Relaxed surfaces of H21Li21Pd16 (I4/mmm)

Miller indices refer to the conventional cell with roughly a = 3.0 Å, c = 128.9 Å. A slab's termination, or an adsorbate's site, needn't be the most stable one. Unless it was free, the lattice is the bulk crystal's, which may come from another functional.

A (114) slab (105 H, 105 Li and 80 Pd atoms), relaxed in r2SCAN:
290
Lattice="4.2206 0 0 2.1103 64.4748 0 0 0 24.7469" pbc="T T F"
H 2.11 50.278 6.485
Li 4.221 50.242 6.934
H 2.11 16.998 7.239
Li 4.221 16.946 7.251
Pd 2.11 18.644 7.398
Li 4.221 20.205 7.385
H 2.11 20.336 7.438
H 4.221 22.187 7.483
Li 2.11 22.289 7.474
Pd 4.221 23.857 7.643
Li 2.11 25.416 7.616
H 4.221 25.535 7.65
Pd 2.11 48.991 7.592
Pd 2.11 51.738 7.587
Li 4.221 53.474 7.58
Li 4.221 27.506 7.73
H 2.11 53.468 7.684
H 2.11 27.391 7.751
H 2.11 56.942 7.831
Li 4.221 56.947 7.806
Pd 2.11 29.059 7.92
Li 4.221 30.62 7.899
H 2.11 30.737 7.933
Pd 2.11 55.203 7.852
H 4.221 32.595 8.036
Li 2.11 32.712 8.011
Pd 2.11 58.673 8.036
H 2.11 60.414 8.024
Li 4.221 60.415 7.998
Pd 4.221 34.265 8.206
Li 2.11 35.834 8.191
H 4.221 35.944 8.22
Pd 2.11 62.142 8.234
H 2.11 63.884 8.226
Li 4.221 63.887 8.198
H 2.11 37.821 8.329
Li 4.221 37.937 8.31
Pd 4.221 1.14 8.425
Li 2.11 2.886 8.389
H 4.221 2.882 8.411
Pd 2.11 39.492 8.519
Li 4.221 41.082 8.539
Pd 4.221 4.616 8.617
Li 2.11 6.366 8.587
H 4.221 6.358 8.613
H 2.11 41.175 8.558
H 4.221 43.098 8.72
Li 2.11 43.203 8.719
Pd 4.221 8.096 8.827
Li 2.11 9.849 8.817
H 4.221 9.845 8.843
Pd 4.221 44.773 8.943
H 4.221 46.489 8.937
H 4.221 13.335 9.024
Li 2.11 46.499 9.014
Pd 4.221 11.586 9.057
Li 2.11 13.335 9.078
Pd 4.221 48.208 9.246
Pd 4.221 15.046 9.348
Li 2.11 16.788 9.29
H 4.221 16.779 9.397
Pd 4.221 18.51 9.467
H 4.221 49.893 9.52
Li 2.11 20.055 9.559
H 4.221 20.204 9.574
Li 2.11 50.087 9.647
Pd 4.221 51.634 9.61
H 2.11 22.075 9.654
Li 4.221 22.211 9.671
Li 2.11 53.361 9.738
Pd 2.11 23.753 9.752
Li 4.221 25.271 9.827
H 2.11 25.435 9.833
H 4.221 53.369 9.766
Pd 4.221 55.097 9.832
H 4.221 27.264 9.932
Li 2.11 27.414 9.943
Li 2.11 56.829 9.919
H 4.221 56.832 9.932
Pd 4.221 28.942 10.034
Pd 4.221 58.565 10.025
Li 2.11 30.465 10.112
H 4.221 30.622 10.115
Li 2.11 60.295 10.113
H 4.221 60.296 10.132
H 2.11 32.457 10.216
Li 4.221 32.613 10.224
Pd 4.221 62.03 10.22
Pd 2.11 34.136 10.317
Li 2.11 63.768 10.307
H 4.221 63.763 10.327
Pd 2.11 1.027 10.412
Li 4.221 35.666 10.399
H 2.11 35.817 10.399
H 2.11 2.765 10.514
Li 4.221 2.763 10.494
H 4.221 37.655 10.508
Li 2.11 37.818 10.516
Pd 2.11 4.5 10.603
Pd 4.221 39.336 10.621
H 2.11 6.236 10.712
Li 4.221 6.231 10.689
Li 2.11 40.888 10.723
H 4.221 41.016 10.72
Pd 2.11 7.972 10.809
H 2.11 9.705 10.924
Li 4.221 9.702 10.891
H 2.11 42.872 10.868
Li 4.221 43.051 10.879
Pd 2.11 11.457 11.034
Pd 2.11 44.575 11.008
H 2.11 46.281 11.144
Li 4.221 46.326 11.135
H 2.11 13.213 11.175
Li 4.221 13.194 11.168
Pd 2.11 14.949 11.339
Pd 2.11 48.03 11.327
H 2.11 16.699 11.504
Li 4.221 16.664 11.493
Li 4.221 49.749 11.524
Pd 2.11 18.398 11.606
H 2.11 49.766 11.583
Li 4.221 19.924 11.712
H 2.11 20.097 11.719
Pd 2.11 51.519 11.717
H 4.221 21.951 11.838
Li 2.11 22.081 11.847
Li 4.221 53.237 11.774
H 2.11 53.258 11.809
Pd 4.221 23.628 11.941
Pd 2.11 54.983 11.891
Li 2.11 25.14 12.03
H 4.221 25.308 12.038
H 2.11 56.715 11.983
Li 4.221 56.709 11.983
H 2.11 27.137 12.14
Li 4.221 27.289 12.146
Pd 2.11 58.445 12.085
Pd 2.11 28.814 12.232
H 2.11 60.177 12.185
Li 4.221 60.175 12.185
Li 4.221 30.333 12.317
H 2.11 30.493 12.323
Pd 2.11 61.911 12.278
H 4.221 32.324 12.424
Li 2.11 32.485 12.43
H 2.11 63.646 12.373
Li 4.221 63.646 12.373
Pd 4.221 0.906 12.469
Pd 4.221 34.003 12.515
Li 2.11 2.642 12.562
H 4.221 2.64 12.562
Li 2.11 35.528 12.601
H 4.221 35.68 12.607
Pd 4.221 4.372 12.662
H 2.11 37.509 12.709
Li 4.221 37.677 12.717
Li 2.11 6.108 12.764
H 4.221 6.102 12.764
Pd 2.11 39.189 12.806
Pd 4.221 7.834 12.856
H 4.221 9.56 12.938
Li 4.221 40.736 12.9
H 2.11 40.866 12.908
Li 2.11 9.58 12.973
Pd 4.221 11.298 13.03
H 4.221 42.72 13.028
Li 2.11 42.893 13.035
Pd 4.221 44.419 13.141
Li 2.11 13.069 13.223
H 4.221 13.052 13.164
H 4.221 46.118 13.243
Li 2.11 46.153 13.254
Pd 4.221 14.787 13.42
Pd 4.221 47.868 13.408
Li 2.11 16.491 13.612
H 4.221 16.536 13.603
Li 2.11 49.623 13.579
H 4.221 49.604 13.572
Pd 4.221 18.242 13.739
Pd 4.221 51.361 13.713
H 4.221 53.112 13.823
Li 2.11 19.766 13.867
H 4.221 19.945 13.879
Li 2.11 53.116 13.856
Pd 4.221 54.845 13.938
H 2.11 21.801 14.027
Li 4.221 21.929 14.024
H 4.221 56.581 14.035
Pd 2.11 23.481 14.126
Li 2.11 56.586 14.058
Pd 4.221 58.317 14.144
Li 4.221 24.999 14.231
H 2.11 25.162 14.239
H 4.221 60.052 14.233
H 4.221 27 14.348
Li 2.11 27.151 14.348
Li 2.11 60.054 14.253
Pd 4.221 61.79 14.335
Pd 4.221 28.681 14.43
Li 2.11 63.524 14.44
H 4.221 63.529 14.42
Pd 2.11 0.787 14.527
Li 2.11 30.204 14.522
H 4.221 30.36 14.531
H 2.11 2.522 14.615
Li 4.221 2.522 14.634
H 2.11 32.195 14.632
Li 4.221 32.352 14.635
Pd 2.11 4.252 14.722
Pd 2.11 33.875 14.713
H 2.11 5.985 14.815
Li 4.221 5.988 14.828
Li 4.221 35.403 14.804
H 2.11 35.553 14.815
Pd 2.11 7.72 14.915
H 4.221 37.382 14.914
Li 2.11 37.546 14.92
H 2.11 9.448 14.981
Li 4.221 9.456 15.009
Pd 4.221 39.064 14.995
Pd 2.11 11.183 15.137
Li 4.221 12.73 15.099
Li 2.11 40.606 15.076
H 4.221 40.743 15.093
H 2.11 12.924 15.227
H 2.11 42.613 15.173
Li 4.221 42.762 15.188
Pd 2.11 44.307 15.28
H 2.11 46.038 15.35
Pd 2.11 47.771 15.399
Pd 2.11 14.609 15.501
Li 4.221 46.029 15.457
Li 4.221 16.318 15.733
H 2.11 49.483 15.723
Li 4.221 49.482 15.669
Pd 2.11 51.231 15.69
H 2.11 16.328 15.81
Pd 2.11 18.045 15.804
H 2.11 52.972 15.904
Li 4.221 52.968 15.93
Pd 2.11 54.721 15.92
Li 4.221 19.614 16.028
H 2.11 19.719 16.027
H 2.11 56.459 16.134
Pd 2.11 58.201 16.13
H 4.221 21.643 16.189
Li 2.11 21.735 16.208
Pd 4.221 23.325 16.228
Li 4.221 56.451 16.16
H 2.11 59.935 16.336
Pd 2.11 61.677 16.322
Li 2.11 24.88 16.437
H 4.221 24.996 16.418
Li 4.221 59.931 16.358
Pd 4.221 0.675 16.513
H 2.11 26.873 16.527
Pd 2.11 28.552 16.541
H 2.11 63.408 16.521
Li 4.221 63.405 16.549
Li 4.221 26.983 16.556
Li 2.11 2.402 16.749
H 4.221 2.403 16.723
Pd 4.221 4.144 16.711
Li 4.221 30.105 16.736
H 2.11 30.222 16.711
H 4.221 32.08 16.814
Li 2.11 32.197 16.848
Pd 4.221 33.758 16.827
Li 2.11 5.87 16.941
H 4.221 5.875 16.916
Pd 4.221 7.614 16.895
Li 2.11 35.312 17.017
H 4.221 35.427 16.996
H 4.221 9.349 17.063
H 2.11 37.282 17.097
Li 4.221 37.401 17.131
Pd 2.11 38.96 17.104
Li 2.11 9.344 17.167
Pd 4.221 11.079 17.16
Pd 4.221 13.826 17.155
Li 4.221 40.528 17.273
H 2.11 40.63 17.264
H 4.221 42.481 17.309
Pd 4.221 44.173 17.349
Li 2.11 42.613 17.362
H 4.221 45.819 17.508
Li 2.11 45.871 17.496
Li 2.11 12.576 17.813
H 4.221 12.54 18.262

A (118) slab (105 H, 105 Li and 80 Pd atoms), relaxed in r2SCAN with the first 152 atoms held:
290
Lattice="4.2206 0 0 2.1103 64.8879 0 0 0 28.0571" pbc="T T F"
H 2.11 41.534 11.325
Li 4.221 41.704 11.347
Pd 4.221 9.84 11.423
H 2.11 25.725 11.379
Li 4.221 25.855 11.396
Pd 2.11 43.229 11.547
Li 2.11 58.979 11.485
H 4.221 58.976 11.485
Li 2.11 11.556 11.648
H 4.221 11.563 11.649
Pd 2.11 27.391 11.597
Pd 4.221 60.697 11.711
Li 4.221 28.918 11.798
H 2.11 29.058 11.816
H 2.11 44.923 11.769
Li 4.221 44.969 11.775
Pd 4.221 13.283 11.875
Li 2.11 62.417 11.936
H 4.221 62.417 11.936
Pd 2.11 46.664 11.998
Li 2.11 14.977 12.097
H 4.221 15.024 12.103
H 4.221 30.888 12.056
Li 2.11 31.029 12.075
H 2.11 48.384 12.223
Li 4.221 48.39 12.224
Pd 4.221 64.138 12.162
Pd 4.221 16.717 12.325
Pd 4.221 32.556 12.275
H 2.11 0.971 12.388
Li 4.221 0.968 12.387
Pd 2.11 50.107 12.449
Li 2.11 18.243 12.525
H 4.221 18.412 12.548
Li 2.11 34.091 12.477
H 4.221 34.222 12.494
Pd 2.11 2.687 12.613
H 2.11 36.056 12.734
H 2.11 51.834 12.676
Li 4.221 51.825 12.675
H 2.11 4.405 12.838
Li 4.221 4.406 12.838
H 2.11 20.279 12.793
Li 4.221 20.378 12.806
Li 4.221 36.208 12.754
Pd 2.11 53.549 12.901
Pd 2.11 21.944 13.011
Pd 2.11 37.728 12.954
Pd 2.11 6.123 13.064
H 2.11 55.267 13.126
Li 4.221 55.266 13.126
Li 4.221 23.464 13.211
H 2.11 23.616 13.23
Li 4.221 39.294 13.159
H 2.11 39.393 13.172
H 2.11 7.837 13.289
Li 4.221 7.847 13.29
H 4.221 41.26 13.417
Li 2.11 41.429 13.439
Pd 2.11 56.985 13.352
Pd 2.11 9.565 13.515
H 4.221 25.45 13.471
Li 2.11 25.581 13.488
Pd 4.221 42.955 13.639
H 2.11 58.701 13.577
Li 4.221 58.704 13.577
H 2.11 11.288 13.741
Li 4.221 11.281 13.741
Pd 4.221 27.116 13.69
Pd 2.11 60.422 13.803
Li 2.11 28.643 13.89
H 4.221 28.784 13.909
H 4.221 44.648 13.862
Li 2.11 44.695 13.868
Pd 2.11 13.008 13.967
H 2.11 62.143 14.029
Li 4.221 62.143 14.029
H 2.11 30.614 14.149
Pd 4.221 46.389 14.09
H 2.11 14.749 14.195
Li 4.221 14.703 14.189
Li 4.221 30.754 14.167
Li 2.11 48.116 14.317
H 4.221 48.109 14.316
Pd 2.11 63.863 14.254
Pd 2.11 16.442 14.418
Pd 2.11 32.281 14.367
Li 2.11 0.693 14.48
H 4.221 0.696 14.48
Pd 4.221 49.832 14.542
Li 4.221 17.968 14.618
H 2.11 18.138 14.64
Li 4.221 33.817 14.569
H 2.11 33.947 14.586
Pd 4.221 2.413 14.705
H 4.221 35.782 14.827
Li 2.11 35.933 14.847
Li 2.11 51.551 14.767
H 4.221 51.56 14.768
Li 2.11 4.131 14.931
H 4.221 4.131 14.931
H 4.221 20.005 14.885
Li 2.11 20.103 14.898
Pd 4.221 37.454 15.046
Pd 4.221 53.274 14.993
Pd 4.221 21.669 15.103
Pd 4.221 5.849 15.156
Li 2.11 54.992 15.219
H 4.221 54.992 15.219
Li 2.11 23.19 15.303
H 4.221 23.341 15.323
Li 2.11 39.02 15.252
H 4.221 39.118 15.264
Li 2.11 7.572 15.382
H 4.221 7.563 15.381
Pd 4.221 56.71 15.444
H 2.11 40.985 15.509
Li 4.221 41.155 15.532
Pd 4.221 9.291 15.608
H 2.11 25.175 15.563
Li 4.221 25.306 15.581
Pd 2.11 42.68 15.732
Li 2.11 58.43 15.67
H 4.221 58.427 15.669
Li 2.11 11.007 15.833
H 4.221 11.014 15.834
Pd 2.11 26.842 15.782
Pd 4.221 60.148 15.895
Li 4.221 28.369 15.982
H 2.11 28.509 16.001
H 2.11 44.374 15.954
Li 4.221 44.42 15.96
Pd 4.221 12.734 16.059
Li 2.11 61.868 16.121
H 4.221 61.868 16.121
H 4.221 30.339 16.241
Pd 2.11 46.115 16.182
Li 2.11 14.428 16.282
H 4.221 14.475 16.288
Li 2.11 30.48 16.259
Pd 4.221 63.588 16.347
H 2.11 47.835 16.408
Li 4.221 47.841 16.409
Pd 4.221 16.168 16.51
Pd 4.221 32.007 16.46
H 2.11 0.421 16.572
Li 4.221 0.419 16.572
Pd 2.11 49.558 16.634
Li 2.11 17.694 16.71
H 4.221 17.863 16.732
Li 2.11 33.542 16.661
H 4.221 33.673 16.678
H 2.11 45.936 6.753
Li 4.221 42.822 6.965
H 2.11 42.679 7.139
Li 4.221 45.848 7.246
Pd 2.11 44.322 7.394
Pd 2.11 47.182 7.949
Li 4.221 48.937 8.069
H 2.11 48.907 8.246
H 2.11 36.849 8.286
Li 4.221 37.033 8.299
Pd 2.11 50.628 8.455
H 2.11 52.36 8.54
Li 4.221 52.37 8.537
Pd 2.11 38.469 8.678
Li 4.221 39.973 8.947
H 2.11 40.125 8.941
Pd 2.11 54.067 8.884
Li 2.11 42.084 9.043
H 2.11 55.8 9.001
Li 4.221 55.802 8.969
H 4.221 41.904 9.1
H 4.221 26.135 9.193
Li 2.11 26.313 9.151
Pd 2.11 57.507 9.312
Pd 4.221 43.576 9.431
H 2.11 59.246 9.403
Li 4.221 59.244 9.383
Pd 4.221 27.762 9.512
Li 2.11 29.293 9.609
H 4.221 29.433 9.692
H 4.221 45.239 9.694
Li 2.11 45.278 9.736
Pd 2.11 60.951 9.738
Li 4.221 62.691 9.833
H 2.11 31.213 9.872
Li 4.221 31.33 9.861
Pd 4.221 46.941 9.947
H 2.11 62.685 9.856
Pd 2.11 32.857 10.185
H 4.221 48.642 10.222
Li 2.11 48.67 10.205
Pd 2.11 64.391 10.19
Li 2.11 1.243 10.284
H 4.221 1.237 10.309
Li 4.221 34.374 10.366
H 2.11 34.521 10.354
Li 2.11 36.507 10.41
Pd 4.221 50.374 10.417
H 4.221 36.36 10.462
Pd 4.221 2.944 10.643
H 4.221 20.677 10.56
Li 2.11 20.86 10.558
Li 2.11 52.098 10.633
H 4.221 52.095 10.642
Li 2.11 4.685 10.733
H 4.221 4.676 10.772
Pd 4.221 38.021 10.783
Pd 4.221 22.296 10.929
Pd 4.221 53.819 10.86
Li 2.11 39.584 11.01
Pd 4.221 6.387 11.084
Li 2.11 23.781 11.145
H 4.221 39.687 11.053
Li 2.11 55.536 11.069
H 4.221 55.541 11.094
Li 2.11 8.124 11.188
H 4.221 8.125 11.154
H 4.221 23.957 11.175
Pd 4.221 57.257 11.293
Pd 2.11 2.14 16.764
H 2.11 35.44 16.883
Li 4.221 35.616 16.912
H 2.11 51.273 16.903
Li 4.221 51.273 16.869
H 2.11 3.856 16.963
Li 4.221 3.862 16.988
H 2.11 19.71 17.004
Li 4.221 19.813 17.047
Pd 2.11 53.011 16.973
Pd 2.11 37.101 17.128
Pd 2.11 5.579 17.198
Pd 2.11 21.376 17.274
H 2.11 54.722 17.285
Li 4.221 54.712 17.325
H 2.11 7.302 17.415
Li 4.221 7.299 17.425
Pd 2.11 56.453 17.414
Li 4.221 38.538 17.499
H 2.11 38.72 17.497
Pd 2.11 9.024 17.64
Li 4.221 22.891 17.648
H 2.11 23.037 17.596
H 4.221 24.876 17.703
Li 2.11 25.023 17.691
H 2.11 58.161 17.748
H 2.11 10.755 17.835
Li 4.221 58.154 17.773
Li 4.221 10.727 17.852
Pd 4.221 26.541 17.872
Pd 2.11 59.894 17.868
Pd 2.11 12.456 18.11
Li 2.11 28.068 18.196
H 4.221 28.184 18.185
H 2.11 61.601 18.201
Li 4.221 61.594 18.224
Li 4.221 14.12 18.321
Pd 2.11 63.335 18.319
H 2.11 14.159 18.363
H 2.11 29.965 18.365
Li 4.221 30.105 18.448
Pd 2.11 31.636 18.545
Pd 2.11 15.821 18.626
Li 2.11 0.154 18.674
H 4.221 0.152 18.654
Pd 4.221 1.89 18.745
Li 4.221 33.084 18.906
H 2.11 33.262 18.865
Li 4.221 17.313 19.014
H 2.11 17.493 18.957
Li 2.11 3.596 19.088
H 4.221 3.598 19.056
H 4.221 19.273 19.116
Li 2.11 19.424 19.11
Pd 4.221 5.33 19.173
Pd 4.221 20.929 19.379
Li 2.11 7.028 19.52
H 4.221 7.037 19.517
Pd 4.221 8.77 19.602
H 4.221 10.491 19.811
Li 2.11 22.365 19.758
H 4.221 22.548 19.771
Li 2.11 10.461 19.988
Pd 4.221 12.215 20.109
Pd 4.221 15.075 20.663
Li 2.11 13.549 20.811
H 4.221 16.718 20.918
Li 2.11 16.575 21.092
H 4.221 13.461 21.304

A (105) slab (84 H, 84 Li and 64 Pd atoms), relaxed in r2SCAN with the first 113 atoms held:
232
Lattice="2.9844 0 0 -1.4922 64.7677 0 0 0 28.419" pbc="T T F"
Pd 1.492 50.646 11.329
H 0 12.065 11.361
Pd 0 38.348 11.405
Li 1.492 26.281 11.508
H 1.492 52.378 11.53
Li 1.492 1.554 11.644
Pd 0 13.789 11.561
H 0 40.016 11.598
Pd 1.492 54.095 11.729
H 0 15.533 11.763
Li 0 42.056 11.835
Li 1.492 29.349 11.863
H 1.492 55.816 11.928
Li 1.492 4.998 12.044
Pd 0 17.229 11.96
H 1.492 31.324 12.092
Pd 1.492 57.537 12.128
H 0 18.928 12.157
Li 0 45.328 12.214
Pd 1.492 32.994 12.286
H 1.492 59.257 12.327
Li 1.492 8.446 12.444
Li 0 20.897 12.385
H 1.492 34.664 12.48
Pd 1.492 60.981 12.527
Li 0 48.755 12.612
Li 0 23.989 12.744
Li 1.492 36.653 12.71
H 1.492 62.705 12.727
Li 1.492 11.887 12.843
Pd 1.492 64.428 12.927
H 0 25.979 12.975
Li 0 52.196 13.011
H 0 1.385 13.127
Li 1.492 39.745 13.069
Li 1.492 15.314 13.24
Pd 0 27.648 13.168
Pd 0 3.105 13.327
H 1.492 41.715 13.297
H 0 29.318 13.362
Li 0 55.644 13.411
H 0 4.826 13.526
Pd 1.492 43.413 13.494
Li 1.492 18.586 13.62
Li 0 31.293 13.591
Pd 0 6.547 13.726
H 1.492 45.109 13.691
Li 0 59.088 13.81
H 0 8.265 13.925
H 1.492 20.626 13.856
Li 0 34.361 13.947
Pd 1.492 46.853 13.893
Pd 1.492 22.294 14.05
Pd 0 9.996 14.126
H 1.492 48.577 14.093
H 1.492 23.969 14.244
H 0 36.33 14.175
Li 0 62.533 14.209
H 0 11.722 14.326
Pd 1.492 50.303 14.293
Pd 0 38.004 14.369
Pd 0 13.445 14.526
Li 1.492 25.938 14.472
H 1.492 52.034 14.494
Li 1.492 1.21 14.609
H 0 39.672 14.563
H 0 15.189 14.728
Pd 1.492 53.751 14.693
Li 1.492 29.006 14.828
Li 0 41.713 14.799
Pd 0 16.886 14.925
H 1.492 55.472 14.893
Li 1.492 4.655 15.008
H 0 18.584 15.122
H 1.492 30.98 15.057
Pd 1.492 57.193 15.092
Li 0 44.984 15.179
Li 0 20.553 15.35
Pd 1.492 32.65 15.251
H 1.492 58.914 15.292
Li 1.492 8.102 15.408
H 1.492 34.32 15.444
Pd 1.492 60.638 15.492
Li 0 48.412 15.576
Li 0 23.645 15.709
Li 1.492 36.309 15.675
H 1.492 62.361 15.692
Li 1.492 11.543 15.807
H 0 25.635 15.939
Pd 1.492 64.085 15.892
Li 1.492 39.402 16.034
Li 0 51.853 15.975
H 0 1.041 16.092
Pd 0 27.304 16.133
Li 1.492 14.971 16.205
Pd 0 2.761 16.291
H 0 28.975 16.327
H 1.492 41.371 16.262
Li 0 55.3 16.375
H 0 4.482 16.491
Pd 1.492 43.069 16.459
Li 1.492 18.242 16.584
Li 0 30.949 16.556
Pd 0 6.203 16.69
H 1.492 44.766 16.656
H 1.492 20.283 16.821
Li 0 58.744 16.775
H 0 7.921 16.889
Li 0 34.017 16.911
Pd 1.492 46.51 16.858
Pd 1.492 21.95 17.014
Pd 0 9.652 17.09
H 1.492 48.233 17.058
Li 1.492 40.667 7.182
H 1.492 42.519 7.427
Pd 1.492 44.192 7.602
Li 0 56.285 7.698
H 1.492 45.873 7.822
Li 0 35.252 8.005
Pd 1.492 47.57 8.081
Li 0 59.72 8.074
H 0 37.139 8.233
Pd 0 38.828 8.293
H 1.492 49.249 8.326
H 0 40.488 8.39
Pd 1.492 50.962 8.472
Li 0 63.173 8.465
H 1.492 52.665 8.642
Li 1.492 1.858 8.846
Li 0 42.5 8.79
Pd 1.492 54.392 8.813
Li 1.492 29.825 8.948
H 1.492 56.108 8.926
H 1.492 31.754 9.125
Li 1.492 5.316 9.237
Pd 1.492 33.447 9.158
H 1.492 35.111 9.222
Li 0 45.695 9.21
Pd 1.492 57.842 9.215
H 1.492 59.571 9.351
Li 1.492 8.775 9.639
Li 1.492 37.122 9.59
Pd 1.492 61.297 9.61
Li 0 49.1 9.656
H 1.492 63.034 9.734
Li 0 24.459 9.858
Li 1.492 12.196 10.048
Li 0 52.51 10.017
Pd 1.492 64.752 9.997
H 0 1.722 10.118
H 0 26.361 10.121
Pd 0 28.049 10.14
Li 1.492 40.076 10.056
H 0 29.72 10.173
H 1.492 42.065 10.34
Pd 0 3.439 10.384
Li 1.492 15.634 10.411
H 0 5.173 10.51
Li 0 31.747 10.471
Pd 1.492 43.76 10.539
Li 0 55.933 10.477
Pd 0 6.886 10.781
Li 1.492 19.028 10.783
H 1.492 45.45 10.786
H 0 8.611 10.903
Li 0 34.688 10.906
Li 0 59.412 10.892
H 1.492 20.977 11.003
Pd 1.492 22.67 11.037
Pd 1.492 47.194 10.963
H 1.492 24.34 11.095
Pd 0 10.331 11.196
H 0 36.682 11.175
H 1.492 48.91 11.204
Li 0 62.866 11.289
H 0 11.385 17.221
H 1.492 23.616 17.245
Pd 1.492 49.977 17.222
Li 0 62.188 17.204
H 0 35.958 17.325
Pd 0 37.628 17.382
H 0 39.321 17.415
Pd 0 13.099 17.457
Li 1.492 25.609 17.513
H 1.492 51.724 17.518
Li 1.492 0.859 17.606
H 0 14.841 17.632
Li 0 41.271 17.637
Pd 1.492 53.438 17.608
H 1.492 55.174 17.753
Pd 0 16.53 17.88
Li 1.492 28.549 17.949
Pd 1.492 56.879 17.94
Li 1.492 4.301 18.008
Li 0 44.668 18.007
H 0 18.226 18.077
H 1.492 58.601 18.119
H 1.492 30.578 18.247
Pd 1.492 32.249 18.279
H 1.492 33.936 18.297
Pd 1.492 60.312 18.334
Li 1.492 7.735 18.397
Li 0 20.218 18.363
Li 0 48.11 18.367
H 1.492 62.031 18.539
Li 1.492 35.839 18.562
Li 0 51.542 18.74
Pd 1.492 63.751 18.742
Li 1.492 11.179 18.766
Li 0 23.17 18.832
H 0 0.701 18.94
Pd 0 2.42 19.142
Li 1.492 14.581 19.21
H 0 25.183 19.2
H 0 4.139 19.34
Pd 0 26.848 19.263
H 0 28.541 19.293
Pd 0 5.858 19.541
Li 0 30.471 19.472
Li 1.492 17.783 19.633
H 0 7.575 19.732
Pd 0 9.294 19.926
H 1.492 19.8 20.033
H 0 11.006 20.096
Pd 1.492 21.46 20.128
H 1.492 23.15 20.187
Pd 0 12.697 20.335
Li 1.492 25.04 20.416
H 0 14.398 20.589
Pd 0 16.081 20.812
H 0 17.757 20.99
Li 0 19.615 21.239
